Relaxed structures from a DFT study of 2,4-dimethyl-1,3-pentadiene adsorbed on bare Cu(111)

They can include metastable forms and reference structures, such as a clean host or a free molecule. Learned potentials proposed many of the starting structures, and made any amorphous part.

A slab (C7Cu64H12), relaxed in r2SCAN+rVV10 with the first 32 atoms held:
83
Lattice="10.07 0 0 -5.035 8.7209 0 0 0 27" pbc="T T F"
Cu 0 1.454 5
Cu 2.518 1.454 5
Cu 5.035 1.454 5
Cu 7.553 1.454 5
Cu -1.259 3.634 5
Cu 1.259 3.634 5
Cu 3.776 3.634 5
Cu 6.294 3.634 5
Cu -2.518 5.814 5
Cu 0 5.814 5
Cu 2.518 5.814 5
Cu 5.035 5.814 5
Cu -3.776 7.994 5
Cu -1.259 7.994 5
Cu 1.259 7.994 5
Cu 3.776 7.994 5
Cu 1.259 0.727 7.056
Cu 3.776 0.727 7.056
Cu 6.294 0.727 7.056
Cu 8.811 0.727 7.056
Cu 0 2.907 7.056
Cu 2.518 2.907 7.056
Cu 5.035 2.907 7.056
Cu 7.553 2.907 7.056
Cu -1.259 5.087 7.056
Cu 1.259 5.087 7.056
Cu 3.776 5.087 7.056
Cu 6.294 5.087 7.056
Cu -2.518 7.267 7.056
Cu 0 7.267 7.056
Cu 2.518 7.267 7.056
Cu 5.035 7.267 7.056
Cu 2.479 0.015 9.089
Cu 4.999 0.016 9.094
Cu 7.517 0.014 9.085
Cu 10.031 0.02 9.087
Cu 1.221 2.198 9.082
Cu 3.738 2.2 9.091
Cu 6.256 2.199 9.091
Cu 8.776 2.211 9.11
Cu 2.481 4.381 9.083
Cu 4.997 4.384 9.087
Cu 7.526 4.372 9.108
Cu -1.279 6.55 9.125
Cu 1.204 6.55 9.123
Cu 3.74 6.563 9.085
Cu 6.254 6.564 9.082
Cu -0.052 4.401 9.16
Cu -0.038 1.466 11.109
Cu 2.472 1.474 11.127
Cu 4.981 1.481 11.124
Cu 7.497 1.467 11.106
Cu 1.239 3.637 11.086
Cu 3.737 3.655 11.12
Cu 6.225 3.654 11.107
Cu -2.605 5.843 11.083
Cu 2.501 5.838 11.097
Cu 4.984 5.841 11.129
Cu -3.829 8.02 11.123
Cu -1.315 8.04 11.11
Cu 1.222 8.036 11.111
Cu 3.731 8.019 11.125
Cu -1.322 3.639 11.208
Cu -0.033 5.864 11.315
C -0.222 6.506 13.432
H -1.209 6.961 13.441
H 1.614 3.776 13.48
H -2.2 4.934 13.569
C -0.081 5.147 13.646
H 0.615 7.169 13.622
H 6.948 1.671 13.731
C -1.295 4.341 13.703
H 9.259 1.037 14.004
H 0.504 2.204 13.957
H 6.418 3.334 14.035
H 2.016 5.408 13.995
C -1.506 3.046 14.074
C 1.261 4.624 14.073
C 7.16 2.582 14.305
C -0.475 2.007 14.382
H 1.204 4.291 15.115
H 7.029 2.321 15.362
H -0.368 1.901 15.469

A slab (C7Cu64H12), relaxed in r2SCAN+rVV10 with the first 32 atoms held:
83
Lattice="10.07 0 0 -5.035 8.7209 0 0 0 27" pbc="T T F"
Cu 0 1.454 5
Cu 2.518 1.454 5
Cu 5.035 1.454 5
Cu 7.553 1.454 5
Cu -1.259 3.634 5
Cu 1.259 3.634 5
Cu 3.776 3.634 5
Cu 6.294 3.634 5
Cu -2.518 5.814 5
Cu 0 5.814 5
Cu 2.518 5.814 5
Cu 5.035 5.814 5
Cu -3.776 7.994 5
Cu -1.259 7.994 5
Cu 1.259 7.994 5
Cu 3.776 7.994 5
Cu 1.259 0.727 7.056
Cu 3.776 0.727 7.056
Cu 6.294 0.727 7.056
Cu 8.811 0.727 7.056
Cu 0 2.907 7.056
Cu 2.518 2.907 7.056
Cu 5.035 2.907 7.056
Cu 7.553 2.907 7.056
Cu -1.259 5.087 7.056
Cu 1.259 5.087 7.056
Cu 3.776 5.087 7.056
Cu 6.294 5.087 7.056
Cu -2.518 7.267 7.056
Cu 0 7.267 7.056
Cu 2.518 7.267 7.056
Cu 5.035 7.267 7.056
Cu 2.469 0.012 9.109
Cu 4.998 0.021 9.089
Cu 7.515 0.022 9.085
Cu 1.201 2.194 9.126
Cu 3.742 2.201 9.082
Cu 6.259 2.201 9.085
Cu 8.79 2.191 9.123
Cu -0.039 4.382 9.088
Cu 2.484 4.38 9.087
Cu 5.001 4.379 9.082
Cu 7.514 4.377 9.083
Cu -1.294 6.561 9.089
Cu 1.221 6.562 9.096
Cu 3.74 6.558 9.083
Cu 6.253 6.574 9.107
Cu 10.04 0.039 9.156
Cu 2.494 1.485 11.083
Cu 4.989 1.48 11.126
Cu 7.48 1.472 11.104
Cu -1.312 3.687 11.113
Cu 1.219 3.694 11.097
Cu 3.733 3.661 11.114
Cu 6.243 3.658 11.114
Cu -2.558 5.831 11.108
Cu -0.049 5.846 11.132
Cu 2.465 5.838 11.132
Cu 4.976 5.825 11.1
Cu -1.294 8.016 11.114
Cu 1.201 8.018 11.132
Cu 3.694 7.99 11.088
Cu -3.817 8.001 11.204
Cu -0.064 1.512 11.31
H 8.459 1.16 13.44
C -0.692 1.739 13.428
H 2.597 1.79 13.465
C 0.524 1.117 13.645
H -0.791 2.803 13.608
H 4.584 7.945 13.569
C -4.496 8.382 13.711
H 6.82 5.395 13.761
H -1.723 8.715 13.948
H 1.451 3.019 13.985
H 5.131 5.858 14.036
C 1.697 1.959 14.063
H -1.466 6.979 14.056
C -3.529 7.5 14.089
C 6.163 6.071 14.321
C -2.097 7.803 14.402
H 1.952 1.731 15.104
H 6.293 5.824 15.382
H -1.958 7.873 15.488

A slab (C7Cu64H12), relaxed in r2SCAN+rVV10 with the first 32 atoms held:
83
Lattice="10.07 0 0 -5.035 8.7209 0 0 0 27" pbc="T T F"
Cu 0 1.454 5
Cu 2.518 1.454 5
Cu 5.035 1.454 5
Cu 7.553 1.454 5
Cu -1.259 3.634 5
Cu 1.259 3.634 5
Cu 3.776 3.634 5
Cu 6.294 3.634 5
Cu -2.518 5.814 5
Cu 0 5.814 5
Cu 2.518 5.814 5
Cu 5.035 5.814 5
Cu -3.776 7.994 5
Cu -1.259 7.994 5
Cu 1.259 7.994 5
Cu 3.776 7.994 5
Cu 1.259 0.727 7.056
Cu 3.776 0.727 7.056
Cu 6.294 0.727 7.056
Cu 8.811 0.727 7.056
Cu 0 2.907 7.056
Cu 2.518 2.907 7.056
Cu 5.035 2.907 7.056
Cu 7.553 2.907 7.056
Cu -1.259 5.087 7.056
Cu 1.259 5.087 7.056
Cu 3.776 5.087 7.056
Cu 6.294 5.087 7.056
Cu -2.518 7.267 7.056
Cu 0 7.267 7.056
Cu 2.518 7.267 7.056
Cu 5.035 7.267 7.056
Cu 2.476 0.02 9.085
Cu 4.994 0.02 9.089
Cu 7.516 0.02 9.09
Cu 10.034 0.018 9.087
Cu 1.219 2.223 9.125
Cu 3.737 2.2 9.09
Cu 6.255 2.203 9.093
Cu 8.774 2.199 9.086
Cu -0.018 4.378 9.149
Cu 2.463 4.372 9.119
Cu 4.995 4.384 9.09
Cu 7.513 4.383 9.085
Cu -1.292 6.554 9.105
Cu 1.21 6.556 9.104
Cu 3.743 6.561 9.085
Cu 6.256 6.563 9.088
Cu -0.063 1.457 11.098
Cu 2.476 1.461 11.11
Cu 4.988 1.478 11.125
Cu 7.491 1.473 11.122
Cu -1.34 3.648 11.09
Cu 3.746 3.656 11.103
Cu 6.239 3.66 11.13
Cu -2.582 5.84 11.114
Cu 4.989 5.843 11.125
Cu 2.485 5.864 11.085
Cu -3.827 8.018 11.127
Cu -1.316 8.029 11.115
Cu 1.209 8.03 11.111
Cu 3.727 8.021 11.127
Cu -0.062 5.857 11.179
Cu 1.218 3.648 11.317
H 2.586 4.502 13.415
C 1.874 3.69 13.479
H 2.291 2.7 13.636
H -1.336 2.827 13.687
C 0.542 3.905 13.734
H -1.195 5.167 13.715
H 2.4 6.923 13.688
H 0.096 1.788 13.813
C -0.113 5.208 13.832
H -0.13 8.436 13.829
H -1.528 7.368 14.043
C -0.334 2.744 14.118
C 0.395 6.402 14.235
C -0.515 7.576 14.392
C 1.823 6.657 14.587
H 2.304 5.789 15.039
H -0.452 2.741 15.208
H 1.9 7.505 15.27
H -0.553 7.883 15.443

A slab (C7Cu64H12), relaxed in rev-vdW-DF2 with the first 32 atoms held:
83
Lattice="10.204 0 0 -5.102 8.8369 0 0 0 27.3591" pbc="T T F"
Cu 0 1.473 5.066
Cu 2.551 1.473 5.066
Cu 5.102 1.473 5.066
Cu 7.653 1.473 5.066
Cu -1.276 3.682 5.066
Cu 1.276 3.682 5.066
Cu 3.826 3.682 5.066
Cu 6.378 3.682 5.066
Cu -2.551 5.891 5.066
Cu 0 5.891 5.066
Cu 2.551 5.891 5.066
Cu 5.102 5.891 5.066
Cu -3.826 8.1 5.066
Cu -1.276 8.1 5.066
Cu 1.276 8.1 5.066
Cu 3.826 8.1 5.066
Cu 1.276 0.737 7.15
Cu 3.826 0.737 7.15
Cu 6.378 0.737 7.15
Cu 8.928 0.737 7.15
Cu 0 2.946 7.15
Cu 2.551 2.946 7.15
Cu 5.102 2.946 7.15
Cu 7.653 2.946 7.15
Cu -1.276 5.155 7.15
Cu 1.276 5.155 7.15
Cu 3.826 5.155 7.15
Cu 6.378 5.155 7.15
Cu -2.551 7.364 7.15
Cu 0 7.364 7.15
Cu 2.552 7.364 7.15
Cu 5.102 7.364 7.15
Cu 2.515 0.018 9.208
Cu 5.069 0.018 9.21
Cu 7.622 0.016 9.205
Cu 10.17 0.02 9.21
Cu 1.241 2.227 9.203
Cu 3.791 2.229 9.212
Cu 6.343 2.23 9.211
Cu 8.897 2.234 9.217
Cu 2.518 4.439 9.205
Cu 5.067 4.442 9.209
Cu 7.624 4.436 9.217
Cu -1.293 6.638 9.244
Cu 1.225 6.639 9.241
Cu 3.794 6.65 9.207
Cu 6.342 6.651 9.206
Cu -0.041 4.461 9.26
Cu 1.252 3.689 11.239
Cu -2.618 5.917 11.246
Cu -0.037 1.492 11.266
Cu 2.509 1.496 11.278
Cu 5.057 1.501 11.274
Cu 7.609 1.492 11.26
Cu -1.328 3.696 11.295
Cu 3.791 3.704 11.271
Cu 6.325 3.706 11.261
Cu 2.534 5.914 11.251
Cu 5.059 5.918 11.28
Cu -3.871 8.127 11.276
Cu -1.325 8.146 11.252
Cu 1.245 8.143 11.254
Cu 3.788 8.127 11.277
Cu -0.03 5.937 11.456
C -0.107 6.508 13.727
H -1.069 7.027 13.705
H 1.523 3.676 13.785
H 0.783 7.134 13.812
H 9.449 1.261 14.049
H 6.963 1.872 14.016
H -2.175 5.075 13.976
C -0.046 5.168 14.053
C -1.301 4.439 14.166
H 2.096 5.299 14.224
H 6.479 3.554 14.359
C 1.291 4.569 14.39
C -1.593 3.159 14.536
C 7.171 2.752 14.653
C -0.64 2.041 14.828
H 0.413 2.323 14.861
H 1.311 4.263 15.45
H 6.941 2.447 15.689
H 9.296 1.558 15.783

A slab (C7Cu64H12), relaxed in vdW-DF2 with the first 32 atoms held:
83
Lattice="10.6168 0 0 -5.3084 9.1944 0 0 0 28.4661" pbc="T T F"
Cu 0 1.533 5.271
Cu 2.655 1.533 5.271
Cu 5.308 1.533 5.271
Cu 7.963 1.533 5.271
Cu -1.327 3.831 5.271
Cu 1.327 3.831 5.271
Cu 3.981 3.831 5.271
Cu 6.636 3.831 5.271
Cu -2.655 6.13 5.271
Cu 0 6.13 5.271
Cu 2.655 6.13 5.271
Cu 5.308 6.13 5.271
Cu -3.981 8.428 5.271
Cu -1.327 8.428 5.271
Cu 1.327 8.428 5.271
Cu 3.981 8.428 5.271
Cu 1.327 0.766 7.439
Cu 3.981 0.766 7.439
Cu 6.636 0.766 7.439
Cu 9.289 0.766 7.439
Cu 0 3.065 7.439
Cu 2.655 3.065 7.439
Cu 5.308 3.065 7.439
Cu 7.963 3.065 7.439
Cu -1.327 5.363 7.439
Cu 1.327 5.363 7.439
Cu 3.981 5.363 7.439
Cu 6.636 5.363 7.439
Cu -2.655 7.662 7.439
Cu 0 7.662 7.439
Cu 2.655 7.662 7.439
Cu 5.308 7.662 7.439
Cu 2.628 0.012 9.584
Cu 5.285 0.013 9.586
Cu 7.94 0.01 9.582
Cu 10.593 0.011 9.585
Cu 1.304 2.309 9.58
Cu 3.957 2.312 9.587
Cu 6.61 2.312 9.586
Cu 9.267 2.312 9.588
Cu -0.027 4.617 9.604
Cu 2.633 4.611 9.582
Cu 5.284 4.612 9.586
Cu 7.941 4.608 9.589
Cu -1.346 6.906 9.597
Cu 1.297 6.905 9.597
Cu 3.959 6.909 9.585
Cu 6.61 6.91 9.584
Cu -0.02 1.539 11.733
Cu 2.63 1.544 11.745
Cu 5.282 1.546 11.743
Cu 7.935 1.538 11.729
Cu -1.355 3.835 11.746
Cu 1.314 3.834 11.718
Cu 3.96 3.843 11.743
Cu 6.607 3.844 11.737
Cu -2.69 6.142 11.728
Cu 2.639 6.142 11.731
Cu 5.284 6.143 11.748
Cu -4.006 8.44 11.745
Cu 1.306 8.446 11.734
Cu 3.959 8.44 11.744
Cu -1.356 8.451 11.731
Cu -0.023 6.15 11.788
H 7.758 1.633 14.643
H 1.674 4.002 14.586
H -1.24 6.957 14.747
H -0.361 1.202 14.779
C -0.244 6.552 14.875
H 0.574 7.261 14.857
H -2.14 4.894 15.04
C -0.037 5.232 15.122
H 7.092 3.168 15.226
C -1.209 4.346 15.173
C 1.382 4.739 15.34
H 2.086 5.571 15.278
C 7.865 2.418 15.403
C -1.355 3.01 15.369
H 0.737 2.348 15.545
C -0.276 1.966 15.564
H 1.493 4.268 16.321
H 7.672 1.941 16.371
H -0.43 1.443 16.515

The free adsorbate (C7H12), relaxed in rev-vdW-DF2:
19
C7H12
C -1.783 -1.011 0.665
C -1.388 0.151 0.115
C -2.267 1.375 0.165
C -0.124 0.325 -0.61
C 1.101 -0.151 -0.302
C 2.278 0.145 -1.186
C 1.417 -0.97 0.915
H -2.737 -1.089 1.19
H -1.188 -1.92 0.581
H -1.756 2.206 0.677
H -3.214 1.175 0.682
H -2.496 1.729 -0.854
H -0.192 0.977 -1.491
H 1.997 0.738 -2.066
H 2.749 -0.79 -1.536
H 3.059 0.692 -0.631
H 1.544 -2.034 0.654
H 2.373 -0.643 1.355
H 0.63 -0.906 1.677

The free adsorbate (C7H12), relaxed in vdW-DF2:
19
C7H12
C -1.804 -1.017 0.656
C -1.399 0.147 0.115
C -2.278 1.386 0.169
C -0.122 0.322 -0.608
C 1.105 -0.15 -0.3
C 2.29 0.144 -1.198
C 1.435 -0.971 0.929
H -2.754 -1.096 1.17
H -1.218 -1.922 0.578
H -1.773 2.2 0.697
H -3.226 1.184 0.668
H -2.492 1.75 -0.841
H -0.194 0.963 -1.486
H 2.004 0.729 -2.073
H 2.753 -0.787 -1.545
H 3.066 0.692 -0.653
H 1.564 -2.029 0.671
H 2.384 -0.638 1.359
H 0.661 -0.907 1.692
